Relaxed structures from a DFT study of Mg on Ga's site at the As core of the perfect 60° dislocation in GaAs (F-43m)

They can include metastable forms and reference structures, such as a clean host or a free molecule. Learned potentials proposed many of the starting structures, and made any amorphous part.

The defect in the dipole's cell (As288Ga287Mg, charge -1), relaxed in r2SCAN:
576
Lattice="18.9511 -19.7375 -0.8986 22.6495 19.7375 0.508 0 0 16.0337" pbc="T T T"
As 24.823 -0.43 -0.229
As 23.015 -3.705 0.012
Ga 18.331 -2.88 -0.003
Ga 25.319 -2.866 0.014
Ga 23.182 -6.169 0.141
As 16.097 -3.756 0.082
As 20.663 -16.865 0.206
Ga 23.056 -16.04 0.189
As 23.203 -13.565 0.234
As 25.61 -10.258 0.236
Ga 20.935 -9.455 0.222
As 20.878 -6.993 0.162
As 27.959 -6.91 0.207
Ga 16.27 -6.195 0.221
As 30.336 -3.428 0.189
Ga 16.135 -16.038 0.266
As 16.285 -13.584 0.325
Ga 18.592 -12.745 0.263
Ga 25.56 -12.747 0.26
As 18.631 -10.288 0.265
Ga 27.957 -9.43 0.272
Ga 30.3 -5.984 0.272
Ga 14.075 -9.48 0.384
As 14.014 -7.059 0.387
Ga 11.656 -3.041 0.438
As 11.792 -10.292 0.508
Ga 32.875 -2.735 0.494
As 11.175 -0.67 0.459
Ga 9.481 -6.375 0.622
As 7.167 -7.053 0.724
As 9.475 -3.998 0.742
As 40.415 -0.439 0.667
As 33.502 -0.315 0.737
Ga 35.914 0.445 0.692
As 36.47 2.866 0.835
Ga 5.176 -2.857 0.868
Ga 1.187 0.439 1.05
Ga 32.144 3.971 1.006
Ga 34.452 7.042 0.958
As 5.708 -0.442 1.059
Ga 8.153 0.296 1.071
As 8.829 2.736 1.142
As 29.906 3.113 1.141
As 32.137 6.358 1.058
As 11.319 6.004 1.248
Ga 27.565 7.077 1.239
Ga 29.819 10.28 1.163
Ga 11.349 3.443 1.261
Ga 13.651 6.923 1.324
As 13.659 9.448 1.274
As 27.526 9.495 1.256
Ga 16.002 10.273 1.347
Ga 22.975 10.283 1.35
Ga 25.336 13.59 1.337
Ga 25.445 3.746 1.411
As 18.407 6.153 1.406
As 25.316 6.19 1.352
Ga 20.711 6.983 1.402
As 20.671 9.445 1.375
As 23.03 12.738 1.379
As 16.063 12.762 1.353
Ga 18.423 13.557 1.396
As 25.505 16.039 1.417
As 14.457 -0.549 1.536
As 16.253 2.833 1.46
As 23.211 2.862 1.502
Ga 18.551 3.686 1.49
As 18.616 16.021 1.459
Ga 20.991 16.862 1.466
As 21.363 -0.439 1.747
Ga 16.678 0.382 1.672
Ga 23.617 0.424 1.731
As 28.273 -0.353 1.773
As 19.519 -3.717 2.023
Ga 21.792 -2.879 1.985
As 26.603 -3.651 2.063
Ga 14.938 -2.93 2.074
Ga 28.947 -2.766 2.121
Ga 30.269 0.907 2.065
Ga 19.554 -16.026 2.218
Ga 22.052 -12.741 2.238
As 22.1 -10.271 2.229
Ga 24.426 -9.445 2.229
As 17.425 -7.016 2.225
As 24.389 -6.969 2.163
Ga 19.702 -6.172 2.158
Ga 26.716 -6.131 2.187
As 17.211 -16.885 2.257
As 19.719 -13.567 2.261
Ga 15.191 -12.731 2.343
As 29.12 -10.314 2.294
Ga 17.491 -9.462 2.274
As 31.475 -6.883 2.307
As 15.206 -10.297 2.373
Ga 12.881 -6.276 2.418
As 12.764 -3.869 2.415
Ga 10.647 -9.527 2.537
Ga 33.852 -6.12 2.453
As 34.011 -3.635 2.505
As 10.622 -7.132 2.596
Ga 36.447 -2.862 2.569
As 36.964 -0.432 2.688
Ga 39.347 0.42 2.679
Ga 6.081 -6.204 2.752
Ga 8.474 -3.097 2.787
Ga 32.57 0.732 2.784
As 6.165 -3.774 2.85
Ga 35.472 3.786 2.86
As 35.549 6.207 2.939
As 2.269 -0.417 3.042
As 33.178 3.086 2.978
As 9.066 -0.731 3.111
Ga 4.656 0.43 3.063
As 5.218 2.86 3.104
Ga 7.668 3.619 3.135
Ga 31.002 7.115 3.087
As 30.97 9.515 3.144
Ga 28.763 3.906 3.163
As 7.765 6.116 3.163
As 28.722 6.312 3.225
Ga 10.144 6.89 3.231
As 12.668 2.699 3.302
As 24.116 9.458 3.346
Ga 12.488 10.321 3.257
Ga 26.398 10.309 3.277
As 26.431 12.743 3.325
Ga 13.147 0.223 3.414
As 26.599 2.917 3.421
Ga 14.985 3.63 3.421
As 14.879 6.12 3.352
As 21.885 6.162 3.411
Ga 17.204 6.965 3.396
Ga 24.163 7.01 3.36
As 17.18 9.444 3.36
Ga 19.508 10.264 3.379
As 19.572 12.729 3.397
Ga 21.902 13.564 3.392
Ga 24.434 16.888 3.436
As 19.766 2.859 3.519
Ga 22.038 3.706 3.491
As 22.096 16.022 3.458
As 17.907 -0.447 3.721
Ga 20.161 0.412 3.712
Ga 27.042 0.502 3.724
As 24.822 -0.429 3.779
As 23.014 -3.703 4.02
Ga 18.339 -2.882 4.009
Ga 25.319 -2.865 4.023
Ga 23.18 -6.165 4.15
As 16.106 -3.759 4.096
As 20.657 -16.864 4.217
Ga 23.041 -16.032 4.215
As 23.199 -13.562 4.245
As 25.61 -10.272 4.24
Ga 20.934 -9.456 4.231
As 20.877 -6.993 4.171
As 27.958 -6.916 4.214
Ga 16.275 -6.197 4.231
As 30.334 -3.431 4.196
Ga 16.135 -16.037 4.276
As 16.284 -13.583 4.334
Ga 25.563 -12.767 4.263
Ga 18.59 -12.744 4.274
As 18.63 -10.287 4.275
Ga 27.956 -9.437 4.279
Ga 30.299 -5.988 4.279
Ga 14.079 -9.486 4.396
As 14.022 -7.067 4.404
Ga 11.651 -3.027 4.434
As 11.154 -0.65 4.413
As 11.795 -10.299 4.515
Ga 32.873 -2.736 4.502
Ga 9.482 -6.376 4.625
As 7.166 -7.052 4.731
As 9.475 -3.996 4.748
As 40.424 -0.438 4.67
As 33.497 -0.316 4.746
Ga 35.909 0.446 4.702
As 36.47 2.867 4.845
Ga 5.175 -2.86 4.881
Ga 32.144 3.969 5.014
Ga 34.454 7.036 4.966
As 5.705 -0.442 5.077
Ga 8.132 0.325 5.073
Ga 1.201 0.438 5.052
As 29.906 3.111 5.149
As 32.138 6.357 5.067
As 8.827 2.741 5.151
Ga 27.566 7.077 5.247
Ga 29.82 10.28 5.171
Ga 11.361 3.441 5.273
As 11.317 6 5.257
Ga 13.651 6.92 5.333
As 13.658 9.445 5.282
As 27.526 9.495 5.264
Ga 25.335 13.589 5.346
Ga 25.446 3.746 5.419
As 18.406 6.153 5.414
As 25.317 6.19 5.36
Ga 20.711 6.983 5.41
As 20.67 9.444 5.383
Ga 16.001 10.271 5.355
Ga 22.975 10.282 5.358
As 23.029 12.738 5.387
As 16.062 12.761 5.361
Ga 18.423 13.557 5.404
As 25.504 16.04 5.425
As 14.456 -0.55 5.544
As 16.253 2.832 5.47
As 23.212 2.863 5.511
Ga 18.552 3.686 5.498
As 18.618 16.021 5.465
Ga 20.994 16.863 5.472
Ga 16.679 0.383 5.676
Ga 23.619 0.424 5.741
As 21.365 -0.438 5.759
As 28.273 -0.353 5.781
As 19.522 -3.717 6.036
Ga 21.794 -2.879 5.996
As 26.603 -3.651 6.071
Ga 14.935 -2.932 6.081
Ga 28.947 -2.766 6.129
Ga 30.268 0.907 6.076
Ga 19.554 -16.027 6.233
As 22.099 -10.271 6.238
Ga 24.426 -9.446 6.23
As 17.426 -7.015 6.238
As 24.389 -6.97 6.168
Ga 19.702 -6.172 6.169
Ga 26.716 -6.131 6.193
As 17.212 -16.886 6.267
As 19.719 -13.567 6.271
Ga 22.051 -12.74 6.252
As 29.121 -10.316 6.301
Ga 17.491 -9.461 6.285
As 31.475 -6.883 6.314
Ga 15.191 -12.732 6.355
As 15.207 -10.299 6.386
Ga 12.877 -6.266 6.423
As 12.754 -3.855 6.419
Ga 10.649 -9.533 6.541
Ga 33.852 -6.121 6.46
As 34.011 -3.635 6.512
As 10.625 -7.139 6.596
Ga 36.448 -2.862 6.575
As 36.965 -0.432 6.692
Ga 39.349 0.42 6.682
Ga 6.079 -6.209 6.761
Ga 8.464 -3.103 6.791
Ga 32.57 0.733 6.795
As 6.158 -3.78 6.862
Ga 35.471 3.788 6.87
As 33.177 3.086 6.988
As 35.548 6.209 6.952
As 9.057 -0.738 7.078
As 2.267 -0.418 7.051
Ga 4.652 0.426 7.088
As 5.218 2.856 7.117
Ga 31.002 7.115 7.094
Ga 7.669 3.612 7.159
Ga 28.764 3.905 7.171
As 7.766 6.111 7.172
As 28.722 6.311 7.233
Ga 10.144 6.888 7.243
As 30.97 9.514 7.152
As 12.67 2.7 7.316
Ga 12.488 10.321 7.265
Ga 26.397 10.307 7.285
As 26.428 12.74 7.334
Ga 13.148 0.222 7.421
As 26.599 2.916 7.429
Ga 14.985 3.632 7.431
As 14.879 6.122 7.362
As 21.884 6.161 7.419
Ga 17.205 6.965 7.404
Ga 24.162 7.009 7.368
As 17.18 9.444 7.368
As 24.115 9.457 7.354
Ga 19.508 10.264 7.387
As 19.571 12.729 7.405
Ga 21.901 13.564 7.401
Ga 24.432 16.887 7.446
As 19.766 2.859 7.528
Ga 22.038 3.705 7.5
As 22.094 16.021 7.465
As 17.9 -0.446 7.731
Ga 20.157 0.412 7.721
Ga 27.042 0.501 7.733
As 24.823 -0.43 7.789
As 23.016 -3.705 8.03
Ga 18.334 -2.88 8.018
Ga 25.32 -2.866 8.031
As 16.099 -3.753 8.108
As 20.663 -16.866 8.228
Ga 23.057 -16.04 8.239
As 25.61 -10.26 8.243
Ga 20.935 -9.455 8.24
As 20.878 -6.993 8.181
As 27.959 -6.911 8.221
Ga 16.27 -6.193 8.242
Ga 23.182 -6.169 8.158
As 30.336 -3.428 8.204
Ga 16.135 -16.039 8.285
As 16.285 -13.584 8.344
As 23.203 -13.565 8.255
Ga 25.561 -12.75 8.263
Ga 18.591 -12.745 8.284
As 18.631 -10.288 8.284
Ga 27.957 -9.431 8.284
Ga 30.3 -5.985 8.286
Ga 14.075 -9.48 8.404
As 14.016 -7.059 8.411
Ga 11.639 -3.017 8.442
As 11.139 -0.639 8.394
As 11.791 -10.29 8.529
Ga 32.875 -2.735 8.51
Ga 9.483 -6.39 8.622
As 7.164 -7.057 8.739
As 9.475 -4.017 8.739
As 40.417 -0.439 8.675
Ga 35.914 0.445 8.709
As 33.501 -0.316 8.754
Ga 5.17 -2.862 8.896
As 36.469 2.866 8.854
Ga 32.144 3.971 9.023
Ga 34.452 7.043 8.978
As 5.706 -0.449 9.088
Ga 8.156 0.288 9.075
Ga 1.19 0.437 9.059
As 32.137 6.359 9.076
As 8.833 2.726 9.164
As 29.906 3.113 9.158
Ga 29.817 10.277 9.178
Ga 11.355 3.441 9.284
As 11.319 6.002 9.267
Ga 13.652 6.924 9.343
Ga 27.564 7.074 9.255
As 13.659 9.448 9.29
As 27.524 9.492 9.272
Ga 25.445 3.744 9.428
As 18.407 6.153 9.422
As 25.315 6.188 9.368
Ga 20.711 6.983 9.418
As 20.67 9.444 9.391
Ga 16.002 10.273 9.364
Ga 22.974 10.281 9.366
As 23.027 12.736 9.395
As 16.063 12.762 9.369
Ga 18.423 13.557 9.412
Ga 25.332 13.587 9.355
As 25.5 16.036 9.434
As 16.253 2.837 9.479
As 23.21 2.862 9.52
Ga 18.552 3.687 9.506
As 18.617 16.021 9.473
Ga 20.992 16.862 9.48
As 14.439 -0.537 9.564
Ga 16.667 0.386 9.685
Ga 23.617 0.423 9.749
As 21.363 -0.439 9.767
As 28.274 -0.353 9.79
As 19.52 -3.717 10.044
Ga 21.793 -2.88 10.004
As 26.604 -3.651 10.08
Ga 14.922 -2.922 10.091
Ga 28.948 -2.765 10.137
Ga 30.27 0.908 10.083
Ga 19.555 -16.03 10.24
As 22.101 -10.271 10.246
Ga 24.429 -9.448 10.241
As 17.424 -7.015 10.245
As 24.391 -6.972 10.178
Ga 19.701 -6.171 10.177
Ga 26.717 -6.131 10.202
As 17.212 -16.887 10.275
As 19.722 -13.569 10.279
Ga 22.055 -12.739 10.259
As 29.124 -10.301 10.307
Ga 17.49 -9.461 10.293
As 31.478 -6.876 10.322
Ga 15.19 -12.731 10.362
As 15.206 -10.296 10.393
Ga 12.87 -6.258 10.431
As 12.742 -3.846 10.429
Ga 33.855 -6.117 10.469
As 34.013 -3.632 10.521
Ga 10.644 -9.517 10.556
As 10.614 -7.121 10.615
Ga 36.451 -2.861 10.585
As 36.968 -0.432 10.702
Ga 39.353 0.419 10.693
Ga 6.071 -6.213 10.767
Ga 8.458 -3.132 10.775
Ga 32.571 0.733 10.802
As 6.147 -3.794 10.873
Ga 35.471 3.788 10.878
As 2.256 -0.42 11.049
As 33.177 3.087 10.996
As 35.548 6.209 10.959
As 8.959 -0.795 11.075
Ga 4.646 0.404 11.108
As 5.247 2.843 11.133
Ga 31.001 7.118 11.104
Ga 7.711 3.653 11.178
Ga 28.763 3.907 11.18
As 7.768 6.143 11.166
As 28.722 6.313 11.242
Ga 10.15 6.908 11.248
As 30.969 9.517 11.162
As 12.665 2.716 11.333
Ga 12.492 10.331 11.272
Ga 26.393 10.302 11.293
As 26.422 12.732 11.342
Ga 13.101 0.228 11.436
As 26.599 2.917 11.438
Ga 14.981 3.636 11.437
As 14.882 6.129 11.371
As 21.882 6.159 11.428
Ga 17.206 6.968 11.412
Ga 24.16 7.006 11.377
As 17.181 9.447 11.377
As 24.112 9.453 11.363
Ga 19.509 10.264 11.395
As 19.571 12.729 11.413
Ga 21.9 13.563 11.409
As 19.763 2.858 11.537
Ga 22.036 3.704 11.508
As 22.091 16.02 11.473
Ga 24.428 16.887 11.453
As 17.895 -0.446 11.737
Ga 20.153 0.411 11.729
Ga 27.042 0.502 11.741
As 24.823 -0.429 11.797
As 23.015 -3.705 12.038
Ga 18.331 -2.88 12.024
Ga 25.32 -2.866 12.04
As 16.096 -3.753 12.111
As 20.665 -16.867 12.234
Ga 23.058 -16.039 12.231
Ga 20.935 -9.454 12.247
As 20.878 -6.993 12.188
As 27.96 -6.911 12.231
Ga 16.268 -6.192 12.248
Ga 23.182 -6.168 12.166
As 30.336 -3.428 12.213
Ga 16.135 -16.038 12.292
As 23.205 -13.565 12.261
Ga 25.567 -12.759 12.277
Ga 18.592 -12.745 12.29
As 18.631 -10.288 12.291
As 25.612 -10.265 12.256
Ga 27.958 -9.431 12.295
Ga 30.301 -5.984 12.296
As 16.286 -13.584 12.351
Ga 14.074 -9.478 12.411
As 14.013 -7.057 12.416
Ga 11.614 -2.996 12.443
As 11.059 -0.636 12.359
As 11.791 -10.291 12.535
Ga 32.876 -2.735 12.519
Ga 9.474 -6.358 12.649
As 7.163 -7.051 12.749
As 40.424 -0.439 12.687
Ga 35.914 0.446 12.718
As 9.449 -3.981 12.775
As 33.502 -0.315 12.762
Ga 5.132 -2.874 12.901
As 36.469 2.867 12.862
Ga 32.143 3.971 13.032
Ga 34.451 7.043 12.984
As 5.663 -0.51 13.09
Ga 1.202 0.434 13.069
Mg 8.129 0.428 13.116
As 32.137 6.359 13.084
As 8.923 2.877 13.176
As 29.906 3.113 13.166
Ga 29.817 10.283 13.189
Ga 11.367 3.529 13.287
As 11.348 6.061 13.275
Ga 27.564 7.077 13.265
As 13.67 9.471 13.299
As 27.525 9.495 13.281
Ga 25.445 3.745 13.436
As 18.404 6.152 13.431
As 25.315 6.189 13.377
Ga 13.669 6.957 13.351
Ga 20.708 6.98 13.427
As 20.667 9.441 13.4
Ga 16.01 10.285 13.373
Ga 22.97 10.276 13.375
As 23.02 12.729 13.405
As 16.068 12.77 13.378
Ga 18.427 13.561 13.421
Ga 25.323 13.575 13.364
As 25.479 16.016 13.443
As 16.247 2.835 13.487
As 23.21 2.862 13.528
Ga 18.547 3.685 13.516
As 18.62 16.024 13.482
Ga 20.996 16.864 13.49
As 14.431 -0.544 13.558
Ga 16.658 0.384 13.689
As 21.362 -0.439 13.774
As 28.274 -0.353 13.798
Ga 23.617 0.424 13.757
As 19.519 -3.717 14.05
Ga 21.792 -2.88 14.011
As 26.604 -3.651 14.088
Ga 14.921 -2.925 14.095
Ga 28.948 -2.765 14.146
Ga 30.27 0.908 14.092
Ga 19.555 -16.03 14.244
As 24.391 -6.971 14.187
Ga 19.701 -6.171 14.184
Ga 26.717 -6.131 14.211
As 17.212 -16.886 14.283
As 19.722 -13.569 14.286
Ga 22.055 -12.739 14.264
As 22.101 -10.27 14.254
As 29.124 -10.3 14.321
Ga 17.49 -9.461 14.3
Ga 24.429 -9.448 14.25
As 17.424 -7.015 14.251
As 31.478 -6.876 14.333
Ga 15.19 -12.731 14.369
As 15.206 -10.297 14.399
Ga 12.869 -6.256 14.436
As 12.738 -3.845 14.421
Ga 33.855 -6.116 14.478
As 34.014 -3.632 14.53
Ga 10.645 -9.521 14.561
As 10.616 -7.126 14.62
Ga 36.451 -2.861 14.594
As 36.969 -0.432 14.711
Ga 39.354 0.419 14.701
Ga 6.086 -6.194 14.78
Ga 8.476 -3.038 14.836
Ga 32.571 0.733 14.811
As 6.173 -3.767 14.874
Ga 35.471 3.788 14.886
As 33.177 3.087 15.004
As 35.548 6.21 14.966
As 2.248 -0.42 15.079
Ga 4.636 0.405 15.069
As 5.246 2.844 15.121
Ga 31.001 7.117 15.112
As 9.149 -0.698 15.159
Ga 7.709 3.663 15.153
Ga 28.763 3.907 15.188
As 7.766 6.149 15.202
As 30.969 9.516 15.17
As 12.661 2.712 15.324
As 28.722 6.313 15.251
Ga 10.15 6.91 15.26
Ga 12.492 10.331 15.284
Ga 26.399 10.311 15.302
Ga 13.126 0.228 15.441
As 26.599 2.917 15.446
Ga 14.977 3.632 15.449
As 14.881 6.126 15.378
As 21.884 6.161 15.436
Ga 17.205 6.967 15.423
Ga 24.162 7.01 15.385
As 17.181 9.446 15.386
As 24.116 9.458 15.372
Ga 19.508 10.264 15.405
As 19.57 12.729 15.423
As 26.434 12.745 15.351
Ga 21.899 13.563 15.419
As 19.764 2.859 15.544
Ga 22.037 3.705 15.516
As 22.09 16.02 15.486
Ga 24.427 16.886 15.465
As 17.895 -0.446 15.742
Ga 20.153 0.411 15.735
Ga 27.042 0.502 15.749
